Relaxed structures from a DFT study of 3-hexyne adsorbed on TiN(111), with a full layer of NH in the places of the next N

They can include metastable forms and reference structures, such as a clean host or a free molecule. Learned potentials proposed many of the starting structures, and made any amorphous part.

A slab (C6H29N76O19Ti76), relaxed in rev-vdW-DF2 with the first 76 atoms held:
206
Lattice="13.0385 0 0 -6.5193 11.2917 0 0 0 34.0476" pbc="T T F"
O 1.715 0.198 5.007
O 6.863 0.792 5.007
O 12.009 1.387 5.007
O 4.118 1.981 5.007
O 9.264 2.576 5.007
O 1.373 3.169 5.007
O 6.519 3.764 5.007
O -1.373 4.358 5.007
O 3.774 4.953 5.007
O 8.921 5.547 5.007
O 1.029 6.142 5.007
O 6.177 6.735 5.007
O -1.715 7.329 5.007
O 3.431 7.924 5.007
O -4.46 8.518 5.007
O 0.686 9.113 5.007
O 5.833 9.707 5.007
O -2.059 10.301 5.007
O 3.088 10.895 5.007
Ti 3.431 0.397 5.958
Ti 8.578 0.99 5.958
Ti 0.686 1.585 5.958
Ti 5.833 2.179 5.958
Ti 10.979 2.773 5.958
Ti 3.088 3.368 5.958
Ti 8.234 3.962 5.958
Ti 0.344 4.556 5.958
Ti 5.49 5.15 5.958
Ti -2.401 5.745 5.958
Ti 2.745 6.339 5.958
Ti 7.892 6.934 5.958
Ti 0 7.527 5.958
Ti 5.147 8.122 5.958
Ti -2.745 8.716 5.958
Ti 2.401 9.311 5.958
Ti -5.49 9.905 5.958
Ti -0.344 10.5 5.958
Ti 4.804 11.094 5.958
N 0 0 7.18
N 5.147 0.595 7.18
N 10.293 1.189 7.18
N 2.401 1.782 7.18
N 7.549 2.377 7.18
N -0.344 2.971 7.18
N 4.804 3.566 7.18
N 9.951 4.16 7.18
N 2.059 4.755 7.18
N 7.205 5.348 7.18
N -0.686 5.943 7.18
N 4.46 6.537 7.18
N -3.431 7.132 7.18
N 1.715 7.726 7.18
N 6.863 8.321 7.18
N -1.029 8.915 7.18
N 4.118 9.508 7.18
N -3.774 10.103 7.18
N 1.373 10.697 7.18
Ti 1.715 0.198 8.401
Ti 6.863 0.792 8.401
Ti 12.009 1.387 8.401
Ti 4.118 1.981 8.401
Ti 9.264 2.576 8.401
Ti 1.373 3.169 8.401
Ti 6.519 3.764 8.401
Ti -1.373 4.358 8.401
Ti 3.774 4.953 8.401
Ti 8.921 5.547 8.401
Ti 1.029 6.142 8.401
Ti 6.177 6.735 8.401
Ti -1.715 7.329 8.401
Ti 3.431 7.924 8.401
Ti -4.46 8.518 8.401
Ti 0.686 9.113 8.401
Ti 5.833 9.707 8.401
Ti -2.059 10.301 8.401
Ti 3.088 10.895 8.401
N 3.432 0.396 9.623
N 8.579 0.991 9.623
N 0.687 1.585 9.622
N 5.832 2.179 9.623
N 10.979 2.774 9.623
N 3.089 3.368 9.623
N 8.236 3.962 9.623
N 0.344 4.557 9.622
N 5.49 5.151 9.623
N -2.402 5.745 9.623
N 2.746 6.34 9.623
N 7.893 6.934 9.623
N 0 7.528 9.623
N 5.147 8.122 9.623
N -2.744 8.716 9.623
N 2.403 9.311 9.623
N -5.489 9.905 9.622
N -0.343 10.499 9.622
N 4.804 11.094 9.623
Ti 5.149 0.594 10.849
Ti 10.295 1.189 10.849
Ti 2.405 1.783 10.845
Ti 7.548 2.377 10.845
Ti -0.344 2.972 10.847
Ti 2.063 4.755 10.846
Ti 7.207 5.349 10.845
Ti -0.686 5.944 10.847
Ti 4.462 6.538 10.85
Ti -3.43 7.132 10.849
Ti 1.718 7.727 10.846
Ti 6.864 8.32 10.848
Ti -1.028 8.915 10.848
Ti 4.119 9.51 10.847
Ti -3.773 10.103 10.847
Ti 1.373 10.697 10.848
Ti -6.518 11.29 10.846
Ti 4.805 3.566 10.853
Ti 9.954 4.16 10.852
N 1.718 0.196 12.063
N 6.863 0.792 12.066
N 12.007 1.387 12.067
N 4.115 1.982 12.07
N 9.266 2.575 12.067
N 1.377 3.169 12.06
N 6.521 3.764 12.065
N -1.375 4.357 12.07
N 3.772 4.952 12.072
N 8.922 5.548 12.068
N 1.032 6.142 12.062
N 6.178 6.735 12.065
N -1.716 7.329 12.068
N 3.431 7.923 12.068
N -4.459 8.518 12.067
N 0.688 9.113 12.066
N 5.834 9.707 12.066
N -2.058 10.301 12.067
N 3.089 10.894 12.066
Ti 3.432 0.398 13.298
Ti 8.577 0.991 13.294
Ti 0.685 1.581 13.281
Ti 5.834 2.176 13.296
Ti 10.986 2.773 13.316
Ti 3.086 3.368 13.316
Ti 8.231 3.961 13.292
Ti 0.339 4.557 13.281
Ti 5.491 5.153 13.293
Ti -2.398 5.745 13.308
Ti 2.746 6.336 13.308
Ti 7.893 6.932 13.299
Ti 0.002 7.531 13.292
Ti 5.149 8.126 13.295
Ti -2.743 8.717 13.299
Ti 2.404 9.31 13.299
Ti -5.487 9.904 13.298
Ti -0.341 10.499 13.298
Ti 4.807 11.094 13.299
N 0.003 0.001 14.378
N 5.148 0.593 14.38
N 10.292 1.187 14.381
N 2.396 1.782 14.382
N 7.549 2.377 14.38
N -0.337 2.97 14.37
N 4.808 3.565 14.379
N 9.947 4.159 14.383
N 2.053 4.753 14.38
N 7.205 5.347 14.381
N -0.681 5.944 14.377
N 4.465 6.539 14.377
N -3.43 7.131 14.384
N 1.715 7.723 14.383
N 6.863 8.32 14.38
N -1.027 8.914 14.38
N 4.119 9.509 14.381
N -3.774 10.104 14.382
N 1.374 10.697 14.38
H 0.016 0.006 15.401
H 5.151 0.587 15.404
H 10.267 1.169 15.403
H 2.337 1.736 15.402
H 7.55 2.37 15.405
H -0.203 2.969 15.385
H 4.863 3.582 15.4
H 9.89 4.149 15.404
H 1.939 4.741 15.398
H 7.207 5.349 15.406
H -0.621 5.974 15.399
H 4.495 6.552 15.4
H -3.429 7.138 15.408
H 1.711 7.724 15.407
H 6.865 8.322 15.404
H -1.022 8.91 15.404
H 4.123 9.506 15.405
H -3.772 10.101 15.405
H 1.376 10.695 15.404
H -1.468 4.437 16.744
H 3.276 3.095 16.808
H 3.377 5.609 17.042
H 11.49 1.929 17.073
C 2.953 3.589 17.742
C 1.5 3.713 17.735
C 0.295 3.862 17.723
C -1.159 3.979 17.701
H 10.082 2.746 17.804
H 4.757 4.812 17.841
C 11.174 2.623 17.866
C 3.665 4.946 17.87
H -1.487 4.67 18.497
H 3.263 2.925 18.567
H 11.42 2.168 18.835
H 3.398 5.44 18.814

A slab (C6H29N76O19Ti76), relaxed in vdW-DF2 with the first 76 atoms held:
206
Lattice="13.3432 0 0 -6.6716 11.5556 0 0 0 34.8432" pbc="T T F"
O 1.756 0.203 5.124
O 7.023 0.811 5.124
O 12.289 1.419 5.124
O 4.214 2.027 5.124
O 9.48 2.636 5.124
O 1.405 3.243 5.124
O 6.671 3.852 5.124
O -1.405 4.46 5.124
O 3.862 5.069 5.124
O 9.13 5.676 5.124
O 1.054 6.285 5.124
O 6.321 6.893 5.124
O -1.756 7.5 5.124
O 3.511 8.109 5.124
O -4.564 8.717 5.124
O 0.702 9.326 5.124
O 5.97 9.933 5.124
O -2.107 10.542 5.124
O 3.16 11.15 5.124
Ti 3.511 0.406 6.098
Ti 8.778 1.014 6.098
Ti 0.702 1.622 6.098
Ti 5.97 2.23 6.098
Ti 11.236 2.838 6.098
Ti 3.16 3.446 6.098
Ti 8.427 4.055 6.098
Ti 0.351 4.663 6.098
Ti 5.618 5.271 6.098
Ti -2.457 5.879 6.098
Ti 2.809 6.487 6.098
Ti 8.076 7.096 6.098
Ti 0 7.703 6.098
Ti 5.267 8.312 6.098
Ti -2.809 8.92 6.098
Ti 2.458 9.529 6.098
Ti -5.618 10.136 6.098
Ti -0.352 10.745 6.098
Ti 4.916 11.353 6.098
N 0 0 7.348
N 5.268 0.609 7.348
N 10.534 1.216 7.348
N 2.458 1.824 7.348
N 7.725 2.433 7.348
N -0.352 3.041 7.348
N 4.916 3.649 7.348
N 10.183 4.257 7.348
N 2.107 4.866 7.348
N 7.373 5.473 7.348
N -0.702 6.082 7.348
N 4.564 6.69 7.348
N -3.511 7.299 7.348
N 1.756 7.906 7.348
N 7.023 8.515 7.348
N -1.054 9.123 7.348
N 4.214 9.73 7.348
N -3.862 10.339 7.348
N 1.405 10.947 7.348
Ti 1.756 0.203 8.597
Ti 7.023 0.811 8.597
Ti 12.289 1.419 8.597
Ti 4.214 2.027 8.597
Ti 9.48 2.636 8.597
Ti 1.405 3.243 8.597
Ti 6.671 3.852 8.597
Ti -1.405 4.46 8.597
Ti 3.862 5.069 8.597
Ti 9.13 5.676 8.597
Ti 1.054 6.285 8.597
Ti 6.321 6.893 8.597
Ti -1.756 7.5 8.597
Ti 3.511 8.109 8.597
Ti -4.564 8.717 8.597
Ti 0.702 9.326 8.597
Ti 5.97 9.933 8.597
Ti -2.107 10.542 8.597
Ti 3.16 11.15 8.597
N 3.512 0.405 9.847
N 8.779 1.014 9.847
N 0.703 1.622 9.846
N 5.969 2.23 9.847
N 11.236 2.838 9.847
N 3.161 3.447 9.847
N 8.428 4.055 9.848
N 0.351 4.663 9.846
N 5.618 5.271 9.847
N -2.458 5.879 9.847
N 2.81 6.488 9.847
N 8.076 7.095 9.847
N 0 7.704 9.847
N 5.267 8.312 9.847
N -2.809 8.92 9.847
N 2.458 9.529 9.847
N -5.618 10.136 9.846
N -0.351 10.745 9.847
N 4.916 11.353 9.847
Ti 5.269 0.607 11.102
Ti 10.535 1.217 11.102
Ti 2.461 1.825 11.098
Ti 7.724 2.433 11.098
Ti -0.352 3.041 11.099
Ti 4.917 3.649 11.106
Ti 10.186 4.257 11.105
Ti 2.111 4.866 11.099
Ti 7.375 5.474 11.099
Ti -0.703 6.084 11.098
Ti 4.566 6.691 11.102
Ti -3.511 7.298 11.102
Ti 1.757 7.907 11.099
Ti 7.024 8.514 11.101
Ti -1.053 9.123 11.1
Ti 4.214 9.732 11.1
Ti -3.862 10.34 11.1
Ti 1.405 10.947 11.101
Ti -6.671 11.553 11.099
N 1.757 0.201 12.343
N 7.023 0.811 12.346
N 12.288 1.419 12.345
N 4.212 2.027 12.348
N 9.482 2.635 12.346
N 1.408 3.243 12.339
N 6.673 3.852 12.345
N -1.406 4.46 12.347
N 3.861 5.068 12.349
N 9.13 5.677 12.347
N 1.055 6.286 12.341
N 6.322 6.892 12.345
N -1.756 7.501 12.346
N 3.511 8.109 12.346
N -4.564 8.717 12.346
N 0.703 9.326 12.345
N 5.969 9.934 12.345
N -2.107 10.541 12.346
N 3.161 11.149 12.345
Ti 3.512 0.408 13.613
Ti 8.778 1.015 13.611
Ti 0.701 1.619 13.599
Ti 5.97 2.228 13.613
Ti 11.241 2.838 13.628
Ti 3.158 3.448 13.627
Ti 8.424 4.054 13.61
Ti 0.346 4.663 13.595
Ti 5.618 5.273 13.612
Ti -2.455 5.88 13.621
Ti 2.81 6.485 13.62
Ti 8.077 7.094 13.615
Ti 0.002 7.707 13.608
Ti 5.269 8.315 13.611
Ti -2.808 8.921 13.614
Ti 2.46 9.527 13.615
Ti -5.616 10.135 13.615
Ti -0.35 10.745 13.615
Ti 4.918 11.353 13.615
N 0.002 0.001 14.692
N 5.268 0.608 14.695
N 10.534 1.215 14.696
N 2.453 1.824 14.694
N 7.725 2.433 14.695
N -0.346 3.04 14.683
N 4.918 3.649 14.694
N 10.182 4.256 14.697
N 2.1 4.865 14.69
N 7.373 5.473 14.696
N -0.698 6.083 14.69
N 4.567 6.692 14.692
N -3.51 7.298 14.697
N 1.755 7.904 14.696
N 7.023 8.514 14.694
N -1.052 9.122 14.693
N 4.214 9.731 14.695
N -3.862 10.34 14.695
N 1.406 10.947 14.694
H 0.011 0.008 15.711
H 5.269 0.604 15.714
H 10.519 1.201 15.714
H 2.415 1.795 15.712
H 7.727 2.429 15.714
H -0.251 3.04 15.697
H 4.948 3.654 15.713
H 10.149 4.252 15.715
H 2.012 4.861 15.705
H 7.374 5.473 15.715
H -0.654 6.102 15.708
H 4.584 6.702 15.711
H -3.51 7.303 15.717
H 1.751 7.904 15.715
H 7.023 8.515 15.714
H -1.048 9.118 15.713
H 4.217 9.729 15.714
H -3.861 10.34 15.714
H 1.408 10.946 15.713
H -1.459 4.651 17.216
H 3.278 3.139 17.28
H 11.716 2.132 17.448
H 3.45 5.663 17.4
C -1.157 4.153 18.145
H 10.354 2.965 18.215
C 2.963 3.678 18.182
C 1.503 3.831 18.171
C 0.304 3.999 18.16
H 4.796 4.866 18.23
C 11.433 2.801 18.263
C 3.716 5.032 18.251
H 3.259 3.054 19.033
H -1.464 4.812 18.963
H 11.669 2.309 19.207
H 3.464 5.568 19.167
